Relaxed surfaces of La11B60Al6Ag (P4/mmm)

Miller indices refer to the conventional cell with roughly a = 4.1 Å, c = 50.4 Å. A slab's termination, or an adsorbate's site, needn't be the most stable one. Unless it was free, the lattice is the bulk crystal's, which may come from another functional.

A (001) slab (2 Ag, 12 Al, 120 B and 22 La atoms), relaxed in PBEsol:
156
Lattice="5.8472 0 0 0 5.8472 0 0 0 65.9963" pbc="T T F"
Ag 2.924 0 8.067
Al 1.375 1.548 9.354
Al 4.472 1.548 9.354
Al 1.375 4.299 9.354
Al 4.472 4.299 9.354
Al 0 0 11.009
Al 2.924 2.924 11.009
La 2.924 0 12.534
La 0 2.924 12.513
B 0 0 13.135
B 2.924 2.924 13.135
B 0.877 0.878 14.405
B 4.97 0.878 14.405
B 2.046 2.047 14.405
B 3.801 2.047 14.405
B 2.046 3.8 14.405
B 3.801 3.8 14.405
B 0.877 4.969 14.405
B 4.97 4.969 14.405
B 0 0 15.651
B 2.924 2.924 15.651
La 2.924 0 16.458
La 0 2.924 16.453
B 0 0 17.302
B 2.924 2.924 17.302
B 0.877 0.878 18.543
B 4.97 0.878 18.543
B 2.046 2.046 18.543
B 3.801 2.046 18.543
B 2.046 3.801 18.543
B 3.801 3.801 18.543
B 0.877 4.969 18.543
B 4.97 4.969 18.543
B 0 0 19.782
B 2.924 2.924 19.782
La 2.924 0 20.622
La 0 2.924 20.621
B 0 0 21.433
B 2.924 2.924 21.433
B 0.878 0.878 22.673
B 4.969 0.878 22.673
B 2.045 2.045 22.673
B 3.802 2.045 22.673
B 2.045 3.802 22.673
B 3.802 3.802 22.673
B 0.878 4.969 22.673
B 4.969 4.969 22.673
B 0 0 23.914
B 2.924 2.924 23.914
La 2.924 0 24.73
La 0 2.924 24.731
B 0 0 25.563
B 2.924 2.924 25.563
B 0.878 0.878 26.803
B 4.969 0.878 26.803
B 2.046 2.046 26.803
B 3.802 2.046 26.803
B 2.046 3.802 26.803
B 3.802 3.802 26.803
B 0.878 4.969 26.803
B 4.969 4.969 26.803
B 0 0 28.043
B 2.924 2.924 28.043
La 2.924 0 28.872
La 0 2.924 28.872
B 0 0 29.693
B 2.924 2.924 29.693
B 0.878 0.878 30.933
B 4.969 0.878 30.933
B 2.046 2.046 30.933
B 3.802 2.046 30.933
B 2.046 3.802 30.933
B 3.802 3.802 30.933
B 0.878 4.969 30.933
B 4.969 4.969 30.933
B 0 0 32.173
B 2.924 2.924 32.173
La 2.924 0 32.998
La 0 2.924 32.999
B 0 0 33.823
B 2.924 2.924 33.823
B 0.878 0.878 35.063
B 4.969 0.878 35.063
B 2.046 2.046 35.063
B 3.802 2.046 35.063
B 2.046 3.802 35.063
B 3.802 3.802 35.063
B 0.878 4.969 35.063
B 4.969 4.969 35.063
B 0 0 36.303
B 2.924 2.924 36.303
La 2.924 0 37.125
La 0 2.924 37.124
B 0 0 37.953
B 2.924 2.924 37.953
B 0.878 0.878 39.193
B 4.969 0.878 39.193
B 2.046 2.046 39.193
B 3.802 2.046 39.193
B 2.046 3.802 39.193
B 3.802 3.802 39.193
B 0.878 4.969 39.193
B 4.969 4.969 39.193
B 0 0 40.433
B 2.924 2.924 40.433
La 2.924 0 41.265
La 0 2.924 41.266
B 0 0 42.083
B 2.924 2.924 42.083
B 0.878 0.878 43.323
B 4.969 0.878 43.323
B 2.045 2.045 43.323
B 3.802 2.045 43.323
B 2.045 3.802 43.323
B 3.802 3.802 43.323
B 0.878 4.969 43.323
B 4.969 4.969 43.323
B 0 0 44.564
B 2.924 2.924 44.564
La 2.924 0 45.375
La 0 2.924 45.374
B 0 0 46.214
B 2.924 2.924 46.214
B 0.878 0.877 47.454
B 4.969 0.877 47.454
B 2.046 2.046 47.454
B 3.801 2.046 47.454
B 2.046 3.801 47.454
B 3.801 3.801 47.454
B 0.878 4.97 47.454
B 4.969 4.97 47.454
B 0 0 48.695
B 2.924 2.924 48.695
La 2.924 0 49.544
La 0 2.924 49.539
B 0 0 50.345
B 2.924 2.924 50.345
B 0.878 0.877 51.591
B 4.969 0.877 51.591
B 2.047 2.046 51.591
B 3.8 2.046 51.591
B 2.047 3.801 51.591
B 3.8 3.801 51.591
B 0.878 4.97 51.591
B 4.969 4.97 51.591
B 0 0 52.861
B 2.924 2.924 52.861
La 2.924 0 53.484
La 0 2.924 53.462
Al 0 0 54.988
Al 2.924 2.924 54.988
Al 1.548 1.375 56.642
Al 4.299 1.375 56.642
Al 1.548 4.472 56.642
Al 4.299 4.472 56.642
Ag 0 2.924 57.929

A (001) slab with Ag2 beyond the crystal's formula (6 Ag, 24 Al, 240 B and 44 La atoms), relaxed in PBEsol:
314
Lattice="4.1346 0 0 0 8.2692 0 0 0 119.5814" pbc="T T F"
Al 0 4.224 9.619
Ag 2.067 5.922 9.763
Al 0 1.842 10.818
Al 2.067 0.014 11.029
Ag 2.067 3.464 11.116
Al 0 6.32 11.246
Al 0 3.999 12.573
Al 0 0.096 12.704
La 2.067 6.2 14.123
La 2.067 2.026 14.209
B 0 4.094 14.728
B 0 8.261 14.794
B 0 2.869 16.028
B 1.241 4.112 16.008
B 2.894 4.112 16.008
B 0 5.351 16.001
B 0 7.001 16.031
B 1.242 8.24 16.049
B 2.892 8.24 16.049
B 0 1.216 16.061
B 0 4.12 17.257
B 0 8.233 17.29
La 2.067 2.041 18.092
La 2.067 6.174 18.076
B 0 4.115 18.913
B 0 8.238 18.935
B 0 1.215 20.167
B 0 2.869 20.157
B 1.241 4.11 20.158
B 2.893 4.11 20.158
B 0 5.35 20.162
B 0 7.002 20.173
B 1.241 8.243 20.172
B 2.893 8.243 20.172
B 0 4.108 21.399
B 0 8.245 21.41
La 2.067 2.045 22.242
La 2.067 6.175 22.243
B 0 4.109 23.051
B 0 8.245 23.058
B 0 1.217 24.296
B 0 2.869 24.294
B 1.242 4.11 24.293
B 2.893 4.11 24.293
B 0 5.352 24.293
B 0 7.003 24.296
B 1.242 8.245 24.298
B 2.893 8.245 24.298
B 0 4.111 25.534
B 0 8.245 25.537
La 2.067 2.044 26.357
La 2.067 6.178 26.356
B 0 4.111 27.184
B 0 8.246 27.186
B 0 1.219 28.425
B 0 2.87 28.424
B 1.242 4.112 28.424
B 2.893 4.112 28.424
B 0 5.353 28.424
B 0 7.005 28.426
B 1.242 8.246 28.425
B 2.893 8.246 28.425
B 0 4.112 29.664
B 0 8.246 29.665
La 2.067 2.045 30.49
La 2.067 6.18 30.49
B 0 4.113 31.314
B 0 8.248 31.315
B 0 1.22 32.554
B 0 2.872 32.555
B 1.242 4.113 32.554
B 2.893 4.113 32.554
B 0 5.355 32.554
B 0 7.006 32.555
B 1.242 8.248 32.555
B 2.893 8.248 32.555
B 0 4.114 33.795
B 0 8.248 33.795
La 2.067 2.047 34.62
La 2.067 6.181 34.62
B 0 4.115 35.444
B 0 8.249 35.444
B 0 1.222 36.684
B 0 2.874 36.685
B 1.242 4.115 36.684
B 2.893 4.115 36.684
B 0 5.357 36.684
B 0 7.008 36.685
B 1.242 8.25 36.684
B 2.893 8.25 36.684
B 0 4.116 37.925
B 0 8.25 37.925
La 2.067 2.049 38.749
La 2.067 6.184 38.749
B 0 4.117 39.574
B 0 8.252 39.574
B 0 1.224 40.814
B 0 2.876 40.815
B 1.242 4.117 40.815
B 2.893 4.117 40.815
B 0 5.359 40.814
B 0 7.01 40.815
B 1.242 8.252 40.815
B 2.893 8.252 40.815
B 0 4.118 42.055
B 0 8.252 42.055
La 2.067 2.051 42.883
La 2.067 6.186 42.883
B 0 4.119 43.704
B 0 8.254 43.704
B 0 1.227 44.944
B 0 2.878 44.945
B 1.242 4.12 44.944
B 2.893 4.12 44.944
B 0 5.361 44.944
B 0 7.013 44.945
B 1.242 8.254 44.944
B 2.893 8.254 44.944
B 0 4.12 46.185
B 0 8.255 46.185
La 2.067 2.054 46.997
La 2.067 6.188 46.997
B 0 4.122 47.835
B 0 8.257 47.835
B 0 1.229 49.075
B 0 2.882 49.075
B 1.241 4.122 49.075
B 2.893 4.122 49.075
B 0 5.363 49.075
B 0 7.016 49.075
B 1.241 8.257 49.075
B 2.893 8.257 49.075
B 0 4.123 50.315
B 0 8.258 50.315
La 2.067 2.057 51.168
La 2.067 6.191 51.168
B 0 4.125 51.964
B 0 8.26 51.964
B 0 1.233 53.21
B 0 2.883 53.21
B 1.242 4.126 53.21
B 2.892 4.126 53.21
B 0 5.368 53.21
B 0 7.018 53.21
B 1.242 8.26 53.21
B 2.892 8.26 53.21
B 0 4.126 54.471
B 0 8.261 54.471
La 2.067 2.059 55.084
La 2.067 6.194 55.084
Al 0 4.129 56.586
Al 0 8.264 56.586
Al 0 2.063 58.179
Al 2.067 4.133 58.179
Al 0 6.198 58.179
Al 2.067 8.268 58.179
Ag 2.067 2.067 59.791
Ag 2.067 6.202 59.791
Al 2.067 0.001 61.402
Al 0 2.071 61.402
Al 2.067 4.136 61.402
Al 0 6.206 61.402
Al 0 0.005 62.995
Al 0 4.14 62.995
La 2.067 2.075 64.497
La 2.067 6.21 64.497
B 0 0.009 65.11
B 0 4.143 65.11
B 1.242 0.009 66.371
B 2.892 0.009 66.371
B 0 1.251 66.371
B 0 2.902 66.372
B 1.242 4.144 66.371
B 2.892 4.144 66.371
B 0 5.386 66.371
B 0 7.036 66.372
B 0 0.01 67.617
B 0 4.144 67.617
La 2.067 2.078 68.414
La 2.067 6.212 68.414
B 0 0.012 69.266
B 0 4.146 69.266
B 1.241 0.012 70.507
B 2.893 0.012 70.507
B 0 1.253 70.506
B 0 2.906 70.507
B 1.241 4.147 70.507
B 2.893 4.147 70.507
B 0 5.388 70.506
B 0 7.04 70.507
B 0 0.013 71.746
B 0 4.147 71.746
La 2.067 2.081 72.584
La 2.067 6.215 72.584
B 0 0.014 73.396
B 0 4.149 73.396
B 1.242 0.015 74.637
B 2.893 0.015 74.637
B 0 1.256 74.637
B 0 2.908 74.637
B 1.242 4.149 74.637
B 2.893 4.149 74.637
B 0 5.391 74.637
B 0 7.042 74.637
B 0 0.015 75.877
B 0 4.15 75.877
La 2.067 2.083 76.699
La 2.067 6.218 76.699
B 0 0.017 77.527
B 0 4.151 77.527
B 1.242 0.017 78.767
B 2.893 0.017 78.767
B 0 1.259 78.767
B 0 2.91 78.767
B 1.242 4.152 78.767
B 2.893 4.152 78.767
B 0 5.393 78.767
B 0 7.045 78.767
B 0 0.018 80.007
B 0 4.152 80.007
La 2.067 2.086 80.833
La 2.067 6.22 80.833
B 0 0.019 81.657
B 0 4.154 81.657
B 1.242 0.019 82.897
B 2.893 0.019 82.897
B 0 1.261 82.897
B 0 2.912 82.897
B 1.242 4.154 82.897
B 2.893 4.154 82.897
B 0 5.395 82.897
B 0 7.047 82.897
B 0 0.02 84.137
B 0 4.154 84.137
La 2.067 2.088 84.962
La 2.067 6.222 84.962
B 0 0.021 85.787
B 0 4.156 85.786
B 1.242 0.021 87.027
B 2.893 0.021 87.027
B 0 1.263 87.027
B 0 2.914 87.027
B 1.242 4.156 87.027
B 2.893 4.156 87.027
B 0 5.397 87.027
B 0 7.049 87.027
B 0 0.022 88.267
B 0 4.156 88.267
La 2.067 2.089 89.091
La 2.067 6.224 89.091
B 0 0.023 89.917
B 0 4.157 89.916
B 1.242 0.023 91.157
B 2.893 0.023 91.157
B 0 1.264 91.157
B 0 2.916 91.156
B 1.242 4.158 91.156
B 2.893 4.158 91.156
B 0 5.399 91.156
B 0 7.051 91.157
B 0 0.023 92.398
B 0 4.158 92.396
La 2.067 2.091 93.225
La 2.067 6.226 93.225
B 0 0.024 94.048
B 0 4.159 94.044
B 1.242 0.024 95.288
B 2.893 0.024 95.288
B 0 1.266 95.287
B 0 2.917 95.285
B 1.242 4.159 95.284
B 2.893 4.159 95.284
B 0 5.4 95.285
B 0 7.052 95.288
B 0 0.025 96.531
B 0 4.158 96.523
La 2.067 2.09 97.339
La 2.067 6.229 97.338
B 0 0.026 98.182
B 0 4.159 98.172
B 1.241 0.025 99.423
B 2.893 0.025 99.423
B 0 1.266 99.424
B 0 2.919 99.414
B 1.241 4.161 99.41
B 2.893 4.161 99.41
B 0 5.402 99.409
B 0 7.053 99.419
B 0 4.166 100.646
B 0 0.02 100.668
La 2.067 2.094 101.49
La 2.067 6.23 101.505
B 0 0.015 102.324
B 0 4.171 102.291
B 0 2.919 103.52
B 1.242 4.164 103.532
B 2.892 4.164 103.532
B 1.241 0.023 103.573
B 2.894 0.023 103.573
B 0 1.265 103.554
B 0 5.403 103.55
B 0 7.053 103.581
B 0 4.143 104.787
B 0 0.041 104.854
La 2.067 2.109 105.372
La 2.067 6.203 105.459
Al 0 4.039 106.878
Al 0 0.135 107.009
Al 0 6.084 108.335
Ag 2.067 0.671 108.466
Al 2.067 4.121 108.552
Al 0 2.293 108.763
Ag 2.067 6.482 109.819
Al 0 8.18 109.962

A (001) slab with Ag beyond the crystal's formula (2 Ag, 6 Al, 60 B and 11 La atoms), relaxed in PBEsol:
79
Lattice="4.1346 0 0 0 4.1346 0 0 0 65.9963" pbc="T T F"
Ag 2.067 2.067 7.94
Al 2.067 0 9.44
Al 0 2.067 9.44
Al 0 0 11.032
La 2.067 2.067 12.523
B 0 0 13.143
B 1.241 0 14.408
B 2.893 0 14.408
B 0 1.241 14.408
B 0 2.893 14.408
B 0 0 15.652
La 2.067 2.067 16.46
B 0 0 17.302
B 1.241 0 18.543
B 2.893 0 18.543
B 0 1.241 18.543
B 0 2.893 18.543
B 0 0 19.783
La 2.067 2.067 20.619
B 0 0 21.433
B 1.242 0 22.674
B 2.893 0 22.674
B 0 1.242 22.674
B 0 2.893 22.674
B 0 0 23.914
La 2.067 2.067 24.736
B 0 0 25.564
B 1.242 0 26.803
B 2.893 0 26.803
B 0 1.242 26.803
B 0 2.893 26.803
B 0 0 28.043
La 2.067 2.067 28.869
B 0 0 29.693
B 1.242 0 30.933
B 2.893 0 30.933
B 0 1.242 30.933
B 0 2.893 30.933
B 0 0 32.174
La 2.067 2.067 32.998
B 0 0 33.823
B 1.242 0 35.063
B 2.893 0 35.063
B 0 1.242 35.063
B 0 2.893 35.063
B 0 0 36.303
La 2.067 2.067 37.127
B 0 0 37.953
B 1.242 0 39.193
B 2.893 0 39.193
B 0 1.242 39.193
B 0 2.893 39.193
B 0 0 40.433
La 2.067 2.067 41.26
B 0 0 42.082
B 1.242 0 43.323
B 2.893 0 43.323
B 0 1.242 43.323
B 0 2.893 43.323
B 0 0 44.563
La 2.067 2.067 45.377
B 0 0 46.214
B 1.241 0 47.453
B 2.893 0 47.453
B 0 1.241 47.453
B 0 2.893 47.453
B 0 0 48.694
La 2.067 2.067 49.536
B 0 0 50.344
B 1.241 0 51.589
B 2.893 0 51.589
B 0 1.241 51.589
B 0 2.893 51.589
B 0 0 52.853
La 2.067 2.067 53.473
Al 0 0 54.964
Al 2.067 0 56.556
Al 0 2.067 56.556
Ag 2.067 2.067 58.056

A (001) slab with Ag3Al2B60La11 beyond the crystal's formula (6 Ag, 20 Al, 240 B and 44 La atoms), relaxed in PBEsol:
310
Lattice="4.1346 0 0 0 8.2692 0 0 0 116.3527" pbc="T T F"
Al 2.054 0.563 9.395
Al 2.054 3.572 9.395
Ag 4.121 2.067 9.823
Ag 2.054 6.202 9.801
Al 4.121 4.494 10.889
Al 4.121 7.91 10.889
La 2.054 2.067 12.576
La 2.054 6.202 12.758
B 4.121 4.188 13.128
B 4.121 8.216 13.128
B 1.226 0.005 14.428
B 2.882 0.005 14.428
B 4.121 1.241 14.386
B 4.121 2.894 14.386
B 1.226 4.129 14.428
B 2.882 4.129 14.428
B 4.121 5.373 14.473
B 4.121 7.031 14.473
B 4.121 0.028 15.674
B 4.121 4.107 15.674
La 2.054 2.067 16.468
La 2.054 6.202 16.512
B 4.121 0.016 17.323
B 4.121 4.118 17.323
B 1.228 0.002 18.565
B 2.88 0.002 18.565
B 4.121 1.242 18.572
B 4.121 2.892 18.572
B 1.228 4.133 18.565
B 2.88 4.133 18.565
B 4.121 5.374 18.559
B 4.121 7.029 18.559
B 4.121 4.137 19.804
B 4.121 8.266 19.804
La 2.054 2.067 20.641
La 2.054 6.202 20.638
B 4.121 4.137 21.454
B 4.121 8.267 21.454
B 1.228 0 22.695
B 2.879 0 22.695
B 4.121 1.241 22.693
B 4.121 2.893 22.693
B 1.228 4.134 22.695
B 2.879 4.134 22.695
B 4.121 5.376 22.696
B 4.121 7.027 22.696
B 4.121 0 23.934
B 4.121 4.134 23.934
La 2.054 2.067 24.757
La 2.054 6.202 24.758
B 4.121 0 25.583
B 4.121 4.134 25.583
B 1.228 0 26.823
B 2.879 0 26.823
B 4.121 1.242 26.823
B 4.121 2.893 26.823
B 1.228 4.135 26.823
B 2.879 4.135 26.823
B 4.121 5.376 26.823
B 4.121 7.028 26.823
B 4.121 0 28.063
B 4.121 4.135 28.063
La 2.054 2.067 28.888
La 2.054 6.202 28.888
B 4.121 0 29.712
B 4.121 4.135 29.712
B 1.228 0 30.952
B 2.879 0 30.952
B 4.121 1.241 30.952
B 4.121 2.893 30.952
B 1.228 4.135 30.952
B 2.879 4.135 30.952
B 4.121 5.376 30.952
B 4.121 7.028 30.952
B 4.121 0 32.192
B 4.121 4.135 32.192
La 2.054 2.067 33.017
La 2.054 6.202 33.017
B 4.121 0 33.841
B 4.121 4.135 33.841
B 1.228 0 35.081
B 2.879 0 35.081
B 4.121 1.242 35.081
B 4.121 2.893 35.081
B 1.228 4.135 35.081
B 2.879 4.135 35.081
B 4.121 5.376 35.081
B 4.121 7.028 35.081
B 4.121 0 36.321
B 4.121 4.135 36.321
La 2.054 2.067 37.145
La 2.054 6.202 37.145
B 4.121 0 37.97
B 4.121 4.135 37.97
B 1.228 0 39.21
B 2.879 0 39.21
B 4.121 1.242 39.21
B 4.121 2.893 39.21
B 1.228 4.135 39.21
B 2.879 4.135 39.21
B 4.121 5.376 39.21
B 4.121 7.028 39.21
B 4.121 0 40.45
B 4.121 4.135 40.45
La 2.054 2.067 41.278
La 2.054 6.202 41.278
B 4.121 0 42.099
B 4.121 4.135 42.099
B 1.229 0 43.339
B 2.879 0 43.339
B 4.121 1.242 43.339
B 4.121 2.893 43.339
B 1.229 4.135 43.339
B 2.879 4.135 43.339
B 4.121 5.376 43.339
B 4.121 7.028 43.339
B 4.121 0 44.579
B 4.121 4.135 44.579
La 2.054 2.067 45.391
La 2.054 6.202 45.391
B 4.121 0 46.229
B 4.121 4.135 46.229
B 1.228 0 47.468
B 2.88 0 47.468
B 4.121 1.241 47.468
B 4.121 2.894 47.468
B 1.228 4.135 47.468
B 2.88 4.135 47.468
B 4.121 5.376 47.468
B 4.121 7.028 47.468
B 4.121 0 48.708
B 4.121 4.135 48.708
La 2.054 2.067 49.56
La 2.054 6.202 49.56
B 4.121 0 50.357
B 4.121 4.135 50.357
B 1.229 0 51.602
B 2.879 0 51.602
B 4.121 1.242 51.602
B 4.121 2.892 51.602
B 1.229 4.135 51.602
B 2.879 4.135 51.602
B 4.121 5.377 51.602
B 4.121 7.027 51.602
B 4.121 0 52.862
B 4.121 4.135 52.862
La 2.054 2.067 53.476
La 2.054 6.202 53.476
Al 4.121 0 54.976
Al 4.121 4.135 54.976
Al 2.054 0 56.567
Al 4.121 2.067 56.567
Al 2.054 4.135 56.567
Al 4.121 6.202 56.567
Ag 2.054 2.067 58.176
Ag 2.054 6.202 58.176
Al 2.054 0 59.786
Al 4.121 2.067 59.785
Al 2.054 4.135 59.786
Al 4.121 6.202 59.785
Al 4.121 0 61.376
Al 4.121 4.135 61.376
La 2.054 2.067 62.876
La 2.054 6.202 62.876
B 4.121 0 63.49
B 4.121 4.135 63.49
B 1.229 0 64.751
B 2.879 0 64.751
B 4.121 1.242 64.751
B 4.121 2.892 64.751
B 1.229 4.135 64.751
B 2.879 4.135 64.751
B 4.121 5.377 64.751
B 4.121 7.027 64.751
B 4.121 0 65.996
B 4.121 4.135 65.996
La 2.054 2.067 66.793
La 2.054 6.202 66.793
B 4.121 0 67.644
B 4.121 4.135 67.644
B 1.228 0 68.885
B 2.88 0 68.885
B 4.121 1.241 68.884
B 4.121 2.894 68.884
B 1.228 4.135 68.885
B 2.88 4.135 68.885
B 4.121 5.376 68.884
B 4.121 7.028 68.884
B 4.121 0 70.124
B 4.121 4.135 70.124
La 2.054 2.067 70.961
La 2.054 6.202 70.962
B 4.121 0 71.773
B 4.121 4.135 71.773
B 1.229 0 73.014
B 2.879 0 73.014
B 4.121 1.242 73.014
B 4.121 2.893 73.014
B 1.229 4.135 73.014
B 2.879 4.135 73.014
B 4.121 5.376 73.014
B 4.121 7.028 73.014
B 4.121 0 74.254
B 4.121 4.135 74.254
La 2.054 2.067 75.074
La 2.054 6.202 75.074
B 4.121 0 75.903
B 4.121 4.135 75.903
B 1.228 0 77.142
B 2.879 0 77.142
B 4.121 1.242 77.142
B 4.121 2.893 77.142
B 1.228 4.135 77.142
B 2.879 4.135 77.142
B 4.121 5.376 77.142
B 4.121 7.028 77.142
B 4.121 0 78.382
B 4.121 4.135 78.382
La 2.054 2.067 79.208
La 2.054 6.202 79.208
B 4.121 0 80.031
B 4.121 4.135 80.031
B 1.228 0 81.272
B 2.879 0 81.272
B 4.121 1.242 81.271
B 4.121 2.893 81.271
B 1.228 4.135 81.272
B 2.879 4.135 81.272
B 4.121 5.376 81.271
B 4.121 7.028 81.271
B 4.121 0 82.511
B 4.121 4.135 82.511
La 2.054 2.067 83.336
La 2.054 6.202 83.336
B 4.121 0 84.16
B 4.121 4.135 84.16
B 1.228 0 85.4
B 2.879 0 85.4
B 4.121 1.241 85.401
B 4.121 2.893 85.401
B 1.228 4.135 85.4
B 2.879 4.135 85.4
B 4.121 5.376 85.4
B 4.121 7.028 85.4
B 4.121 0 86.64
B 4.121 4.135 86.64
La 2.054 2.067 87.465
La 2.054 6.202 87.465
B 4.121 0 88.289
B 4.121 4.135 88.289
B 1.228 0 89.529
B 2.879 0 89.529
B 4.121 1.242 89.529
B 4.121 2.893 89.529
B 1.228 4.135 89.529
B 2.879 4.135 89.529
B 4.121 5.376 89.53
B 4.121 7.028 89.53
B 4.121 0 90.769
B 4.121 4.134 90.769
La 2.054 2.067 91.595
La 2.054 6.202 91.595
B 4.121 0 92.418
B 4.121 4.134 92.418
B 1.228 0 93.658
B 2.879 0 93.658
B 4.121 1.241 93.659
B 4.121 2.893 93.659
B 1.228 4.134 93.658
B 2.879 4.134 93.658
B 4.121 5.376 93.657
B 4.121 7.027 93.657
B 4.121 4.137 94.899
B 4.121 8.267 94.899
La 2.054 2.067 95.711
La 2.054 6.202 95.715
B 4.121 4.137 96.548
B 4.121 8.266 96.548
B 1.228 0.002 97.788
B 2.88 0.002 97.788
B 4.121 1.242 97.78
B 4.121 2.892 97.78
B 1.228 4.133 97.788
B 2.88 4.133 97.788
B 4.121 5.374 97.793
B 4.121 7.029 97.793
B 4.121 0.016 99.03
B 4.121 4.118 99.03
La 2.054 6.202 99.841
La 2.054 2.067 99.885
B 4.121 0.028 100.678
B 4.121 4.107 100.678
B 1.226 0.005 101.924
B 2.882 0.005 101.924
B 1.226 4.129 101.924
B 2.882 4.129 101.924
B 4.121 5.373 101.88
B 4.121 7.031 101.88
B 4.121 1.241 101.967
B 4.121 2.894 101.967
B 4.121 4.188 103.224
B 4.121 8.216 103.224
La 2.054 6.202 103.595
La 2.054 2.067 103.776
Al 4.121 4.494 105.464
Al 4.121 7.91 105.464
Ag 4.121 2.067 106.53
Ag 2.054 6.202 106.552
Al 2.054 0.563 106.958
Al 2.054 3.572 106.958

A (001) slab with B60La11 beyond the crystal's formula (1 Ag, 6 Al, 120 B and 22 La atoms), relaxed in PBEsol:
149
Lattice="4.1346 0 0 0 4.1346 0 0 0 106.9197" pbc="T T F"
La 2.067 2.067 7.955
B 0 0 8.375
B 1.239 0 9.688
B 2.895 0 9.688
B 0 1.239 9.688
B 0 2.895 9.688
B 0 0 10.944
La 2.067 2.067 11.724
B 0 0 12.594
B 1.241 0 13.836
B 2.894 0 13.836
B 0 1.241 13.836
B 0 2.894 13.836
B 0 0 15.074
La 2.067 2.067 15.922
B 0 0 16.725
B 1.242 0 17.966
B 2.893 0 17.966
B 0 1.242 17.966
B 0 2.893 17.966
B 0 0 19.206
La 2.067 2.067 20.025
B 0 0 20.855
B 1.242 0 22.095
B 2.893 0 22.095
B 0 1.242 22.095
B 0 2.893 22.095
B 0 0 23.335
La 2.067 2.067 24.159
B 0 0 24.985
B 1.242 0 26.225
B 2.893 0 26.225
B 0 1.242 26.225
B 0 2.893 26.225
B 0 0 27.465
La 2.067 2.067 28.29
B 0 0 29.114
B 1.242 0 30.354
B 2.893 0 30.354
B 0 1.242 30.354
B 0 2.893 30.354
B 0 0 31.594
La 2.067 2.067 32.419
B 0 0 33.244
B 1.242 0 34.484
B 2.893 0 34.484
B 0 1.242 34.484
B 0 2.893 34.484
B 0 0 35.724
La 2.067 2.067 36.55
B 0 0 37.373
B 1.242 0 38.613
B 2.893 0 38.613
B 0 1.242 38.613
B 0 2.893 38.613
B 0 0 39.854
La 2.067 2.067 40.665
B 0 0 41.504
B 1.241 0 42.743
B 2.893 0 42.743
B 0 1.241 42.743
B 0 2.893 42.743
B 0 0 43.983
La 2.067 2.067 44.838
B 0 0 45.633
B 1.242 0 46.878
B 2.892 0 46.878
B 0 1.242 46.878
B 0 2.892 46.878
B 0 0 48.139
La 2.067 2.067 48.75
Al 0 0 50.253
Al 2.067 0 51.847
Al 0 2.067 51.847
Ag 2.067 2.067 53.46
Al 2.067 0 55.073
Al 0 2.067 55.073
Al 0 0 56.666
La 2.067 2.067 58.17
B 0 0 58.781
B 1.242 0 60.042
B 2.892 0 60.042
B 0 1.242 60.042
B 0 2.892 60.042
B 0 0 61.287
La 2.067 2.067 62.082
B 0 0 62.936
B 1.241 0 64.176
B 2.893 0 64.176
B 0 1.241 64.176
B 0 2.893 64.176
B 0 0 65.415
La 2.067 2.067 66.254
B 0 0 67.066
B 1.242 0 68.306
B 2.893 0 68.306
B 0 1.242 68.306
B 0 2.893 68.306
B 0 0 69.546
La 2.067 2.067 70.369
B 0 0 71.196
B 1.242 0 72.436
B 2.893 0 72.436
B 0 1.242 72.436
B 0 2.893 72.436
B 0 0 73.676
La 2.067 2.067 74.501
B 0 0 75.325
B 1.242 0 76.566
B 2.893 0 76.566
B 0 1.242 76.566
B 0 2.893 76.566
B 0 0 77.805
La 2.067 2.067 78.629
B 0 0 79.455
B 1.242 0 80.695
B 2.893 0 80.695
B 0 1.242 80.695
B 0 2.893 80.695
B 0 0 81.935
La 2.067 2.067 82.761
B 0 0 83.585
B 1.242 0 84.825
B 2.893 0 84.825
B 0 1.242 84.825
B 0 2.893 84.825
B 0 0 86.064
La 2.067 2.067 86.895
B 0 0 87.713
B 1.242 0 88.954
B 2.893 0 88.954
B 0 1.242 88.954
B 0 2.893 88.954
B 0 0 90.195
La 2.067 2.067 90.998
B 0 0 91.846
B 1.241 0 93.084
B 2.894 0 93.084
B 0 1.241 93.084
B 0 2.894 93.084
B 0 0 94.326
La 2.067 2.067 95.196
B 0 0 95.975
B 1.239 0 97.232
B 2.895 0 97.232
B 0 1.239 97.232
B 0 2.895 97.232
B 0 0 98.544
La 2.067 2.067 98.964
